Relaxed structures: Fm-3m NaF(100) on Fm-3m BaSe(100)

9 cells of NaF(100) on 4 of BaSe(100), with [01-1] along [011]; the film is strained by −3.1% and −3.1% in the plane and +1.2% along its normal. The learned potential PET-MAD placed the film on the substrate, for up to three pairs of terminations. DFT then relaxed up to 6 Å on each side of the interface, with the rest of the substrate held and the rest of the film rigid, and the same atoms of each slab alone.

The interface (24 Ba, 72 F, 72 Na and 24 Se atoms), relaxed in r2SCAN+rVV10:
192
Lattice="9.3468 0 0 0 9.3468 0 0 0 50.4" pbc="T T F"
Se 0.002 0.005 7.281
Se 4.675 0.005 7.281
Ba 2.339 2.341 7.304
Ba 7.012 2.341 7.304
Se 0.002 4.679 7.281
Se 4.675 4.679 7.281
Ba 2.339 7.014 7.304
Ba 7.012 7.014 7.304
Ba 0.003 0.005 10.533
Ba 4.677 0.005 10.533
Se 2.338 2.343 10.539
Se 7.012 2.343 10.539
Ba 0.003 4.679 10.533
Ba 4.677 4.679 10.533
Se 2.338 7.017 10.539
Se 7.012 7.017 10.539
Se 0 0 13.854
Se 4.673 0 13.854
Ba 2.337 2.337 13.854
Ba 7.01 2.337 13.854
Se 0 4.673 13.854
Se 4.673 4.673 13.854
Ba 2.337 7.01 13.854
Ba 7.01 7.01 13.854
Ba 0 0 17.159
Ba 4.673 0 17.159
Se 2.337 2.337 17.159
Se 7.01 2.337 17.159
Ba 0 4.673 17.159
Ba 4.673 4.673 17.159
Se 2.337 7.01 17.159
Se 7.01 7.01 17.159
Ba 7.012 2.335 20.408
Ba 2.339 2.336 20.477
Se 0.006 4.677 20.471
Se 4.671 4.677 20.471
Ba 2.338 7.009 20.501
Ba 7.012 7.009 20.476
Se 0.006 9.342 20.47
Se 4.67 9.341 20.471
Se 7.012 2.334 23.57
Ba 4.699 0.021 23.746
Ba 9.327 0.021 23.745
Ba 4.7 4.649 23.747
Ba 9.327 4.649 23.746
Se 2.34 2.335 23.786
Se 7.013 7.009 23.786
Se 2.339 7.01 23.852
Na 7.019 2.335 26.447
F 5.371 0.685 26.475
F 8.67 0.683 26.466
F 5.37 3.984 26.466
F 8.67 3.983 26.464
Na 0.871 2.333 26.694
Na 3.823 2.334 26.698
Na 7.019 5.529 26.698
Na 7.021 8.482 26.694
F 2.348 0.731 27.017
F 2.348 3.935 27.017
Na 0.849 5.506 27.034
Na 3.848 5.506 27.038
F 5.418 7.007 27.018
F 8.623 7.005 27.014
Na 0.849 8.504 27.03
Na 3.845 8.505 27.034
F 2.348 7.005 27.271
F 7.022 2.334 28.902
Na 5.473 0.785 29.125
Na 8.569 0.785 29.134
Na 5.474 3.88 29.147
Na 8.569 3.881 29.141
Na 2.348 0.793 29.249
F 0.757 2.334 29.157
F 3.939 2.334 29.157
Na 2.347 3.873 29.249
F 7.022 5.416 29.158
Na 5.482 7.007 29.25
Na 8.561 7.007 29.247
F 7.022 8.598 29.156
F 0.768 5.427 29.311
F 3.929 5.426 29.313
F 0.768 8.587 29.31
F 3.928 8.587 29.311
Na 2.348 7.007 29.409
F 5.48 0.792 31.519
F 8.565 0.792 31.52
Na 0.783 2.333 31.53
Na 3.915 2.333 31.528
Na 7.022 2.333 31.542
F 5.481 3.876 31.523
F 8.564 3.876 31.522
Na 7.022 5.442 31.531
Na 7.022 8.574 31.527
F 2.349 0.788 31.558
F 2.349 3.879 31.558
Na 0.779 5.437 31.574
Na 3.918 5.438 31.576
F 2.349 7.008 31.622
F 5.477 7.007 31.559
F 8.568 7.008 31.558
Na 0.779 8.577 31.573
Na 3.919 8.578 31.573
Na 2.349 0.777 33.869
Na 5.465 0.777 33.869
Na 8.58 0.777 33.869
F 0.791 2.335 33.869
F 3.907 2.335 33.869
F 7.022 2.335 33.869
Na 2.349 3.892 33.869
Na 5.465 3.892 33.869
Na 8.58 3.892 33.869
F 0.791 5.45 33.869
F 3.907 5.45 33.869
F 7.022 5.45 33.869
Na 2.349 7.008 33.869
Na 5.465 7.008 33.869
Na 8.58 7.008 33.869
F 0.791 8.566 33.869
F 3.907 8.566 33.869
F 7.022 8.566 33.869
F 2.349 0.777 36.17
F 5.465 0.777 36.17
F 8.58 0.777 36.17
Na 0.791 2.335 36.17
Na 3.907 2.335 36.17
Na 7.022 2.335 36.17
F 2.349 3.892 36.17
F 5.465 3.892 36.17
F 8.58 3.892 36.17
Na 0.791 5.45 36.17
Na 3.907 5.45 36.17
Na 7.022 5.45 36.17
F 2.349 7.008 36.17
F 5.465 7.008 36.17
F 8.58 7.008 36.17
Na 0.791 8.566 36.17
Na 3.907 8.566 36.17
Na 7.022 8.566 36.17
Na 2.349 0.777 38.471
Na 5.465 0.777 38.471
Na 8.58 0.777 38.471
F 0.791 2.335 38.471
F 3.907 2.335 38.471
F 7.022 2.335 38.471
Na 2.349 3.892 38.471
Na 5.465 3.892 38.471
Na 8.58 3.892 38.471
F 0.791 5.45 38.471
F 3.907 5.45 38.471
F 7.022 5.45 38.471
Na 2.349 7.008 38.471
Na 5.465 7.008 38.471
Na 8.58 7.008 38.471
F 0.791 8.566 38.471
F 3.907 8.566 38.471
F 7.022 8.566 38.471
F 2.357 0.781 40.781
F 5.472 0.781 40.781
F 8.588 0.781 40.781
Na 0.797 2.338 40.789
Na 3.913 2.338 40.789
Na 7.029 2.338 40.789
F 2.357 3.896 40.781
F 5.472 3.896 40.781
F 8.588 3.896 40.781
Na 0.797 5.454 40.789
Na 3.913 5.454 40.789
Na 7.029 5.454 40.789
F 2.357 7.012 40.781
F 5.472 7.012 40.781
F 8.588 7.012 40.781
Na 0.797 8.569 40.789
Na 3.913 8.569 40.789
Na 7.029 8.569 40.789
Na 2.35 0.774 43.084
Na 5.466 0.774 43.084
Na 8.581 0.774 43.084
F 0.793 2.333 43.128
F 3.909 2.333 43.128
F 7.025 2.333 43.128
Na 2.35 3.89 43.084
Na 5.466 3.89 43.084
Na 8.581 3.89 43.084
F 0.793 5.448 43.128
F 3.909 5.448 43.128
F 7.025 5.448 43.128
Na 2.35 7.005 43.084
Na 5.466 7.005 43.084
Na 8.581 7.005 43.084
F 0.793 8.564 43.128
F 3.909 8.564 43.128
F 7.025 8.564 43.128

The strained slab of Fm-3m NaF(100) alone (72 F and 72 Na atoms), relaxed in r2SCAN+rVV10:
144
Lattice="9.3468 0 0 0 9.3468 0 0 0 30.24" pbc="T T F"
F 2.353 0.772 7.023
F 5.468 0.771 7.022
F 8.584 0.771 7.022
Na 0.794 2.329 7.039
Na 3.91 2.329 7.039
Na 7.026 2.329 7.039
F 2.353 3.888 7.022
F 5.468 3.887 7.023
F 8.584 3.887 7.023
Na 0.795 5.445 7.039
Na 3.91 5.446 7.04
Na 7.026 5.445 7.038
F 2.353 7.003 7.023
F 5.468 7.003 7.023
F 8.584 7.003 7.022
Na 0.796 8.56 7.037
Na 3.909 8.56 7.04
Na 7.026 8.561 7.037
Na 2.35 0.773 9.346
Na 5.466 0.773 9.344
Na 8.582 0.772 9.345
F 0.793 2.331 9.349
F 3.908 2.331 9.349
F 7.024 2.331 9.349
Na 2.349 3.888 9.342
Na 5.466 3.888 9.346
Na 8.581 3.89 9.345
F 0.793 5.447 9.349
F 3.908 5.446 9.349
F 7.024 5.447 9.349
Na 2.351 7.003 9.347
Na 5.465 7.004 9.345
Na 8.581 7.005 9.344
F 0.793 8.561 9.349
F 3.908 8.562 9.35
F 7.024 8.562 9.35
F 2.35 0.775 11.664
F 5.466 0.775 11.664
F 8.582 0.774 11.664
Na 0.792 2.333 11.663
Na 3.908 2.332 11.664
Na 7.022 2.332 11.664
F 2.35 3.89 11.663
F 5.466 3.89 11.664
F 8.581 3.89 11.664
Na 0.792 5.448 11.665
Na 3.907 5.447 11.666
Na 7.023 5.448 11.665
F 2.35 7.006 11.665
F 5.466 7.006 11.664
F 8.582 7.005 11.664
Na 0.792 8.563 11.664
Na 3.908 8.563 11.665
Na 7.024 8.563 11.664
Na 2.35 0.776 13.979
Na 5.465 0.776 13.979
Na 8.581 0.776 13.979
F 0.792 2.334 13.979
F 3.908 2.334 13.979
F 7.023 2.334 13.979
Na 2.35 3.892 13.979
Na 5.465 3.892 13.979
Na 8.581 3.892 13.979
F 0.792 5.45 13.979
F 3.908 5.45 13.979
F 7.023 5.45 13.979
Na 2.35 7.008 13.979
Na 5.465 7.008 13.979
Na 8.581 7.008 13.979
F 0.792 8.566 13.979
F 3.908 8.566 13.979
F 7.023 8.566 13.979
F 2.35 0.776 16.28
F 5.465 0.776 16.28
F 8.581 0.776 16.28
Na 0.792 2.334 16.28
Na 3.908 2.334 16.28
Na 7.023 2.334 16.28
F 2.35 3.892 16.28
F 5.465 3.892 16.28
F 8.581 3.892 16.28
Na 0.792 5.45 16.28
Na 3.908 5.45 16.28
Na 7.023 5.45 16.28
F 2.35 7.008 16.28
F 5.465 7.008 16.28
F 8.581 7.008 16.28
Na 0.792 8.566 16.28
Na 3.908 8.566 16.28
Na 7.023 8.566 16.28
Na 2.35 0.776 18.581
Na 5.465 0.776 18.581
Na 8.581 0.776 18.581
F 0.792 2.334 18.581
F 3.908 2.334 18.581
F 7.023 2.334 18.581
Na 2.35 3.892 18.581
Na 5.465 3.892 18.581
Na 8.581 3.892 18.581
F 0.792 5.45 18.581
F 3.908 5.45 18.581
F 7.023 5.45 18.581
Na 2.35 7.008 18.581
Na 5.465 7.008 18.581
Na 8.581 7.008 18.581
F 0.792 8.566 18.581
F 3.908 8.566 18.581
F 7.023 8.566 18.581
F 2.357 0.78 20.89
F 5.473 0.78 20.89
F 8.589 0.78 20.89
Na 0.798 2.338 20.899
Na 3.913 2.338 20.899
Na 7.029 2.338 20.899
F 2.357 3.896 20.89
F 5.473 3.896 20.89
F 8.589 3.896 20.89
Na 0.798 5.453 20.899
Na 3.913 5.453 20.899
Na 7.029 5.453 20.899
F 2.357 7.012 20.89
F 5.473 7.012 20.89
F 8.589 7.012 20.89
Na 0.798 8.569 20.899
Na 3.913 8.569 20.899
Na 7.029 8.569 20.899
Na 2.351 0.774 23.194
Na 5.466 0.774 23.194
Na 8.582 0.774 23.194
F 0.794 2.333 23.237
F 3.91 2.333 23.237
F 7.025 2.333 23.237
Na 2.351 3.889 23.194
Na 5.466 3.889 23.194
Na 8.582 3.889 23.194
F 0.794 5.448 23.237
F 3.91 5.448 23.237
F 7.025 5.448 23.237
Na 2.351 7.005 23.194
Na 5.466 7.005 23.194
Na 8.582 7.005 23.194
F 0.794 8.564 23.237
F 3.91 8.564 23.237
F 7.025 8.564 23.237
